Relaxed structures: amorphous La51Al33Hf16 oxynitride with 47% N

A learned potential made each cell by melting and quenching, and DFT then relaxed it at 0 K.

A cell of the glass, with its volume free (Al14Hf7La22N26O29), relaxed in r2SCAN+rVV10:
98
Lattice="11.4882 0 0 0 11.4882 0 0 0 11.4882" pbc="T T T"
N 6.14 2.147 0.044
Hf 10.456 5.14 0.041
O 6.129 7.109 0.141
Hf 8.127 7.24 0.171
La 1.146 8.051 0.24
Hf 11.007 1.975 0.256
La 6.46 4.357 0.467
O 7.398 11.247 0.809
O 3.23 3.562 0.917
N 10.424 7.108 0.938
La 9.49 10.225 1.284
N 0.099 3.943 1.392
Al 6.509 1.12 1.509
N 1.475 1.279 1.57
O 8.456 5.291 1.647
Al 1.687 3.075 1.754
O 5.091 9.165 1.817
La 3.364 10.901 1.802
O 3.437 6.13 1.923
N 10.11 1.25 2.2
O 8.193 7.971 2.23
N 2.374 8.632 2.24
Al 3.777 4.502 2.32
Al 4.011 7.793 2.258
Al 9.405 6.672 2.447
O 5.177 0.68 2.636
O 11.413 10.144 2.738
O 7.454 1.913 2.823
O 5.369 4.227 2.941
Hf 0.397 0.675 3.139
La 9.556 3.596 3.164
O 2.448 3.776 3.288
La 1.064 6.183 3.266
Al 8.768 0.831 3.537
Al 1.326 9.393 3.499
La 6.763 9.262 3.743
N 10.278 5.862 3.796
N 8.662 10.538 3.764
O 4.748 7.546 3.897
N 2.183 10.967 4.091
La 5.554 2.263 4.289
N 0.567 2.102 4.807
N 0.977 8.144 4.755
La 6.059 5.88 4.861
N 9.152 1.911 4.975
Al 1.846 3.449 4.974
O 7.779 4.291 5.284
La 10.225 9.367 5.363
La 3.547 8.938 5.462
N 1.701 5.229 5.553
N 7.618 7.528 5.577
O 3.152 2.388 5.788
Hf 1.811 0.446 5.889
Al 10.611 1.387 5.942
La 9.402 6.006 5.932
O 5.753 9.876 6.001
N 11.407 11.202 6.108
Al 1.185 7.021 6.195
O 6.479 1.898 6.362
Hf 8.305 2.77 6.657
O 4.842 5.053 6.697
Al 3.056 5.517 6.928
O 11.127 7.141 7.002
O 3.081 10.742 6.986
N 2.8 7.364 7.054
La 5.277 0.224 7.497
Al 2.912 2.579 7.614
La 7.211 8.83 7.626
O 1.484 1.553 7.731
N 9.868 1.737 7.662
O 9.409 4.442 7.713
O 9.511 9.45 7.692
N 2.667 4.269 8.219
Hf 5.268 3.965 8.413
N 4.399 2.125 8.584
La 0.068 3.458 8.563
La 11.043 11.192 8.631
O 7.262 3.383 8.707
La 2.903 9.066 9.021
O 6.806 10.968 8.984
O 5.502 8.179 9.147
La 10.45 7.638 9.153
Al 8.675 4.326 9.341
N 0.616 9.218 9.738
La 7.955 1.24 10.125
N 5.078 5.04 10.06
N 0.251 5.671 10.111
N 8.62 5.89 10.244
Al 4.968 6.879 10.269
O 1.014 2.305 10.414
La 2.528 5.081 10.488
N 9.65 3.256 10.605
N 3.199 7.34 10.626
La 3.574 1.629 10.746
O 8.468 8.925 10.761
N 3.848 10.855 10.825
O 10.098 0.35 10.869
La 5.925 9.74 11.059

A cell of the glass, with its volume free (Al14Hf7La22N26O29), relaxed in r2SCAN+rVV10:
98
Lattice="11.4653 0 0 0 11.4653 0 0 0 11.4653" pbc="T T T"
O 8.696 9.264 0.078
N 9.685 5.451 0.229
N 2.3 5.814 0.227
La 4.426 10.729 0.433
Al 7.022 8.733 0.606
Hf 9.711 3.486 0.715
O 4.784 4.203 0.872
O 5.234 1.333 1.04
O 2.007 2.773 0.982
O 4.417 8.277 1.024
N 7.838 2.99 1.12
La 2.021 8.213 1.256
O 6.417 10.07 1.568
O 7.144 7.31 1.675
La 9.916 7.762 1.678
O 9.628 0.05 2.012
La 7.239 0.781 2.215
O 0.342 9.549 2.25
La 1.034 0.432 2.308
O 10.915 3.049 2.26
La 7.034 4.782 2.354
N 3.038 10.597 2.429
La 4.228 2.672 2.702
La 1.32 4.71 2.678
N 11.402 6.562 3.009
O 2.856 7.346 3.29
La 5.252 8.385 3.262
N 6.445 2.612 3.609
Al 9.763 10.801 3.666
O 8.772 5.005 3.974
O 9.805 9.076 3.984
O 11.015 0.505 4.24
La 9.716 2.574 4.196
Al 10.39 5.711 4.247
N 3.142 4.48 4.251
O 5.498 10.89 4.3
Hf 3.505 11.098 4.302
O 8.241 11.449 4.335
N 2.724 1.506 4.528
La 0.731 8.522 4.502
Al 3.31 6.285 4.695
O 11.245 4.19 4.821
N 4.846 7.017 5.325
O 7.046 8.934 5.341
Al 6.931 10.708 5.314
Al 3.194 3.099 5.512
Hf 6.573 2.226 5.616
N 2.357 10.151 5.678
O 1.947 6.794 5.798
N 10.207 6.541 5.864
O 8.192 3.268 6.121
La 0.979 0.627 6.232
N 4.835 2.783 6.366
Al 6.048 7.826 6.435
La 9.133 8.529 6.351
Hf 8.7 5.219 6.458
O 10.675 10.224 6.497
N 6.819 0.436 6.687
O 2.114 3.37 6.934
La 0.616 5.304 6.943
N 7.316 6.498 7.112
La 4.472 0.283 7.508
La 3.011 8.259 7.479
N 5.235 9.091 7.516
O 10.496 1.282 7.643
La 5.111 4.854 7.743
Al 10.27 10.986 8.028
N 9.742 4.652 8.216
N 2.29 0.912 8.347
Al 7.306 0.415 8.5
O 0.619 7.215 8.53
Al 2.51 2.738 8.595
O 3.738 6.363 8.684
Hf 9.655 2.675 8.773
O 7.766 2.133 8.956
O 9.424 8.134 9.047
N 8.713 10.816 8.976
N 0.043 10.213 9.164
Al 5.36 9.574 9.256
Al 11.181 8.446 9.42
N 4.096 3.269 9.453
N 5.779 11.45 9.495
La 8.26 6.099 9.719
Hf 1.845 10.949 9.681
N 1.361 3.527 9.831
Al 8.218 9.257 9.779
N 3.449 9.622 9.803
O 6.282 5.118 9.887
N 6.554 8.498 10.26
La 0.306 5.698 10.393
N 10.396 2.249 10.677
La 6.059 2.65 10.653
La 4.657 6.728 10.784
Al 0.821 2.191 10.97
Hf 3.031 3.981 11.16
O 11.441 8.028 11.152
La 10.189 11.204 11.224
N 1.119 0.402 11.342

A cell of the glass, with its volume free (Al14Hf7La22N26O29), relaxed in r2SCAN+rVV10:
98
Lattice="11.3768 0 0 0 11.3768 0 0 0 11.3768" pbc="T T T"
O 8.267 6.844 0.018
Hf 1.891 10.477 0.17
La 1.452 6.621 0.51
La 1.983 2.404 0.554
O 4.189 3.327 0.633
N 5.657 8.08 0.647
Al 4.831 4.956 0.676
La 9.634 0.339 0.79
O 10.979 2.412 0.774
Al 9.676 6.034 0.77
Al 7.444 8.061 0.993
N 8.45 9.592 1.032
La 5.319 10.524 0.95
N 3.171 0.327 1.343
Al 7.465 3.855 1.358
N 3.563 5.991 1.542
N 10.668 7.392 1.525
N 0.269 10.674 1.514
N 7.039 1.981 1.554
N 8.971 4.841 1.973
N 6.149 5.025 2.141
Al 11.311 8.999 2.244
O 1.711 8.5 2.323
Hf 5.078 7.222 2.418
La 4.707 2.519 2.729
La 10.73 3.189 2.918
N 7.326 7.694 2.872
Al 8.503 9.379 2.934
O 1.089 5.191 2.963
Al 7.665 5.836 2.965
Al 7.489 1.102 3.144
N 4.552 9.172 3.099
O 9.264 1.324 3.209
Al 2.849 5.392 3.221
O 1.463 2.177 3.269
La 1.88 11.32 3.288
N 7.27 10.677 3.588
Al 2.907 8.463 3.653
La 10.573 6.457 3.789
N 10.197 9.165 3.842
O 3.565 3.983 4.101
Al 6.091 9.366 4.123
N 3.532 6.795 4.209
O 6.488 2.096 4.266
O 8.301 5.584 4.598
N 1.876 9.247 4.982
O 3.347 0.565 5.295
O 10.682 3.012 5.3
La 9.645 0.681 5.491
La 5.44 5.541 5.591
La 1.789 2.849 5.684
N 6.28 8.437 5.655
Hf 11.235 9.157 5.773
N 10.934 7.129 5.976
Al 2.484 10.584 6.156
La 5.464 1.527 6.252
La 8.618 3.869 6.33
La 2.358 7.123 6.32
O 0.781 11.271 6.278
La 8.383 7.737 6.492
O 7.932 1.611 6.876
O 5.06 3.679 6.94
O 1.837 4.865 6.91
N 9.638 10.256 6.906
O 7.288 5.695 7.08
O 4.434 6.755 7.161
Hf 5.232 8.812 7.328
N 3.295 9.616 7.514
O 5.797 10.881 7.49
O 2.82 1.982 7.786
N 0.481 8.898 7.957
O 11.172 1.613 8.194
O 9.553 4.521 8.239
La 11.254 6.162 8.238
Hf 11.168 10.858 8.261
La 3.406 4.498 8.704
O 9.204 7.294 8.657
La 7.787 11.332 8.711
Al 1.426 1.863 8.884
N 6.182 8.158 9.005
La 4.066 0.147 9.111
Hf 2.129 8.766 9.137
La 7.425 5.79 9.368
N 2.555 6.831 9.395
O 9.904 10.676 9.816
N 1.569 0.271 9.895
N 1.473 3.403 9.889
La 10.298 3.21 10.013
N 5.968 0.646 10.317
O 8.601 1.573 10.339
Hf 4.717 7.67 10.29
O 5.085 5.587 10.393
La 9.949 8.523 10.542
N 3.618 9.52 10.588
O 10.703 5.613 10.763
O 0.928 8.731 10.845
Al 6.992 1.969 11.042
O 7.268 3.788 10.957

A cell of the glass, with its volume free (Al14Hf7La21N25O29), relaxed in r2SCAN+rVV10:
96
Lattice="11.4303 0 0 0 11.4303 0 0 0 11.4303" pbc="T T T"
O 7.798 3.252 0.019
Al 3.259 8.947 0.025
La 10.485 9.225 0.004
O 6.175 5.546 0.323
O 9.922 11.274 0.662
N 10.231 3.092 0.86
Al 1.524 5.871 0.938
O 4.339 1.894 0.966
N 3.375 5.789 0.99
O 0.719 7.484 1.351
La 6.66 8.506 1.363
O 7.43 1.263 1.653
La 9.877 6.626 1.922
N 3.255 8.727 1.855
Hf 8.296 3.215 2.023
Al 5.75 1.759 2.075
Al 6.267 5.27 2.15
N 0.882 4.832 2.345
O 9.483 8.876 2.279
La 2.941 11.216 2.278
Al 3.749 7.008 2.444
Hf 11.326 3.06 2.527
O 8.054 5.237 2.457
La 3.193 3.455 2.584
N 6.058 3.499 2.671
Al 1.624 8.38 2.681
N 1.46 1.747 2.823
N 5.552 6.814 2.811
La 8.973 11.217 2.791
N 4.933 0.756 3.394
N 9.606 2.981 3.643
N 1.2 9.896 3.64
N 7.102 9.554 3.652
Al 0.834 5.839 3.915
N 2.382 6.93 3.856
N 10.642 6.664 4.14
Hf 6.11 11.023 4.545
O 7.587 0.984 4.582
La 0.759 0.625 4.827
O 3.592 3.351 4.806
O 10.069 11.122 4.895
La 5.826 2.943 5.007
La 6.049 7.662 5.046
La 9.735 8.649 4.974
La 9.285 5.011 5.12
O 0.814 4.694 5.277
O 8.14 6.996 5.539
O 4.637 9.784 5.473
O 5.58 5.203 5.735
La 2.099 8.961 5.684
La 3.145 5.378 5.96
La 8.819 0.703 6.471
N 2.364 0.029 6.723
O 6.439 0.11 6.727
O 0.434 2.173 6.682
Al 0.449 3.934 6.839
O 0.061 8.932 6.937
Hf 4.392 11.124 6.98
O 4.582 1.861 7.178
O 10.359 4.747 7.281
N 2.754 7.375 7.276
Hf 2.476 2.077 7.441
N 7.897 3.027 7.374
O 8.777 9.803 7.364
N 2.038 4.172 7.796
O 5.868 7.887 7.773
La 6.116 5.561 7.96
Al 10.255 9.26 8.141
Hf 6.378 2.047 8.269
Al 9.093 4.115 8.391
N 4.381 10.219 8.726
La 0.971 6.723 8.762
Hf 3.972 8.021 8.824
O 10.166 7.712 9.016
La 6.966 9.513 8.997
La 1.685 10.703 9.139
N 2.661 1.581 9.345
N 8.028 5.363 9.322
O 10.713 10.493 9.339
O 7.086 0.604 9.51
O 10.181 3.326 9.55
N 5.659 3.401 9.535
N 4.254 6.004 9.453
Al 8.947 6.812 10.032
N 2.129 8.409 10.003
La 3.18 4.007 10.052
La 4.546 0.703 10.452
Al 6.901 4.387 10.555
La 9.159 1.439 10.704
O 1.02 4.958 10.865
N 8.255 8.302 10.923
Al 10.75 4.267 10.954
N 4.973 8.313 10.952
O 10.078 5.913 11.085
Al 4.681 6.458 11.2
O 2.942 10.74 11.361

A cell of the glass, with its volume free (Al15Hf6La23N26O30), relaxed in r2SCAN+rVV10:
100
Lattice="11.5168 0 0 0 11.5168 0 0 0 11.5168" pbc="T T T"
N 0.918 9.606 0.078
La 2.943 4.983 0.17
La 8.231 6.472 0.234
La 10.131 2.512 0.278
N 5.22 4.94 0.644
O 0.891 3.483 1.07
N 9.89 0.195 1.216
O 10.306 6.636 1.342
N 6.783 8.124 1.309
N 3.939 9.805 1.336
Al 1.791 1.976 1.521
O 1.555 6.328 1.544
Hf 0.228 11.075 1.545
N 3.642 2.207 1.829
La 6.214 2.834 1.841
La 7.719 10.379 1.925
Al 5.217 8.689 2.108
O 9.681 3.224 2.419
Hf 5.578 5.795 2.45
N 7.612 5.484 2.452
La 0.126 5.095 2.696
La 2.118 8.304 2.71
O 6.709 0.743 2.831
N 1.113 0.933 2.975
N 4.299 7.305 3.117
N 0.157 9.759 3.152
Al 8.631 4.317 3.314
Al 3.515 3.106 3.478
La 4.461 11.429 3.557
N 4.839 4.351 3.782
La 8.351 7.331 3.787
N 5.915 9.504 3.774
La 8.985 1.317 3.947
O 1.979 3.972 3.867
O 7.583 3.151 4.082
Al 1.167 10.989 4.132
O 8.842 10.278 4.178
O 9.737 5.339 4.281
O 1.357 7.027 4.531
Al 10.477 9.788 4.525
O 2.662 10.205 4.542
Al 5.183 8.01 4.607
O 3.632 1.888 4.814
La 0.835 2.284 5.168
La 3.278 5.714 5.173
N 6.564 6.915 5.156
O 10.284 8.242 5.35
O 11.351 11.158 5.385
N 10.098 2.666 5.6
La 6.26 3.499 5.947
Al 0.373 7.58 5.887
La 7.164 9.984 5.94
O 4.024 7.962 5.951
O 7.282 1.025 6.191
Hf 10.102 4.704 6.203
O 5.004 11.044 6.257
Al 3.27 1.782 6.573
N 0.03 6.062 6.836
N 2.29 3.36 6.946
O 0.822 9.049 6.935
N 1.843 0.581 6.955
N 8.506 5.611 7.027
La 3.171 9.807 6.96
Hf 6.642 6.53 7.207
Al 0.212 10.795 7.219
Al 5.881 0.657 7.343
O 4.852 2.059 7.31
N 4.952 5.199 7.444
La 9.118 1.55 7.629
O 9.927 10.607 7.64
N 7.176 8.436 7.716
La 9.581 7.929 7.962
O 7.6 3.229 8.217
Hf 3.221 4.471 8.299
N 10.677 3.669 8.351
Al 0.09 5.348 8.539
N 6.464 11.386 8.837
La 1.156 2.189 8.928
O 0.435 11.26 9.04
Hf 8.909 4.736 9.06
O 1.653 5.324 9.358
O 7.225 6.021 9.412
N 10.339 6.243 9.556
N 3.498 3.174 9.829
La 5.985 3.947 9.937
La 6.544 9.113 9.894
O 8.965 1.233 10.005
O 3.091 10.371 10.005
O 8.875 8.605 10.177
Al 7.215 0.753 10.27
La 9.836 10.615 10.337
Al 1.442 10.939 10.434
O 8.546 4.089 10.968
O 2.869 7.491 11.018
La 4.07 1.007 11.082
N 6.181 1.916 11.203
La 0.321 7.248 11.192
O 7.532 10.778 11.2
Al 2.982 9.178 11.386
N 1.36 0.946 11.484

A cell of the glass, with its volume free (Al14Hf7La22N26O29), relaxed in r2SCAN+rVV10:
98
Lattice="11.4468 0 0 0 11.4468 0 0 0 11.4468" pbc="T T T"
La 3.885 0.512 0.267
Al 11.275 1.483 0.549
Hf 5.731 3.437 0.473
O 1.857 7.136 0.466
Hf 9.71 9.8 0.494
N 1.709 1.74 0.697
O 4.486 7.889 0.662
Al 2.86 8.566 0.886
N 10.515 6.126 1.119
O 4.71 4.954 1.366
La 8.344 5.703 1.355
O 7.059 7.839 1.357
N 8.391 10.974 1.544
N 5.794 1.852 1.743
La 2.646 3.521 1.986
N 10.921 9.45 2.113
N 10.725 1.692 2.282
La 6.278 10.357 2.371
La 8.281 1.717 2.544
O 3.959 11.178 2.623
La 1.137 11.281 2.632
La 0.462 7.394 2.683
N 2.571 8.719 2.71
La 4.918 6.917 2.88
O 8.764 4.089 3.131
O 1.194 4.927 3.077
Al 3.572 9.811 3.741
O 2.532 2.162 3.833
La 10.948 3.387 3.769
La 9.419 9.837 3.79
O 6.897 6.429 3.993
O 7.055 0.442 4.136
La 4.968 1.678 4.052
O 3.65 5.531 4.264
O 9.839 7.627 4.5
N 5.175 9.309 4.512
O 11.326 10.971 4.503
Al 1.954 5.408 4.589
O 1.018 6.802 5.123
O 2.829 10.67 5.143
La 7.853 4.749 5.152
O 6.028 3.384 5.312
N 9.758 2.066 5.576
Al 10.755 6.809 5.743
La 7.043 8.196 5.696
O 1.762 4.205 5.824
Al 10.508 0.379 5.856
O 9.241 10.538 6.043
La 2.07 1.848 6.3
N 10.236 5.105 6.295
La 4.468 4.866 6.45
Hf 4.62 10.382 6.372
O 4.66 0.975 6.543
La 1.182 9.533 6.528
La 7.595 0.843 6.746
N 5.403 6.995 6.786
Al 10.138 3.26 6.93
N 0.463 0.326 7
O 6.487 10.158 7.013
O 11.138 7.756 7.204
N 8.155 6.945 7.649
La 1.075 5.378 7.815
N 3.457 9.387 7.775
O 3.28 3.298 7.861
Al 9.323 5.595 7.961
Al 4.279 7.754 8.058
N 0.056 2.89 8.18
N 8.813 3.747 8.206
O 3.076 6.46 8.305
Al 6.489 6.486 8.265
O 6.118 4.73 8.416
La 9.385 8.989 8.452
N 9.238 0.188 8.57
Hf 4.639 2.012 8.679
Hf 11.067 0.691 8.9
N 6.648 1.798 8.89
O 0.942 10.243 8.935
Al 7.267 3.567 9.208
Al 2.785 10.339 9.234
N 3.33 0.621 9.259
N 10.528 5.549 9.373
Al 10.243 3.69 9.461
N 5.493 7.443 9.52
La 1.866 2.767 9.979
La 7.717 0.341 10.436
O 1.615 5.018 10.365
N 8.197 9.311 10.426
O 10.648 2.419 10.619
N 4.28 2.973 10.603
La 3.802 5.997 10.635
O 11.057 8.464 10.582
Al 0.722 9.858 10.653
Hf 0.106 6.464 10.941
Hf 6.354 8.564 11.034
N 7.499 3.962 11.065
N 2.503 9.864 11.078
N 10.991 11.243 11.105
O 5.77 10.455 11.397
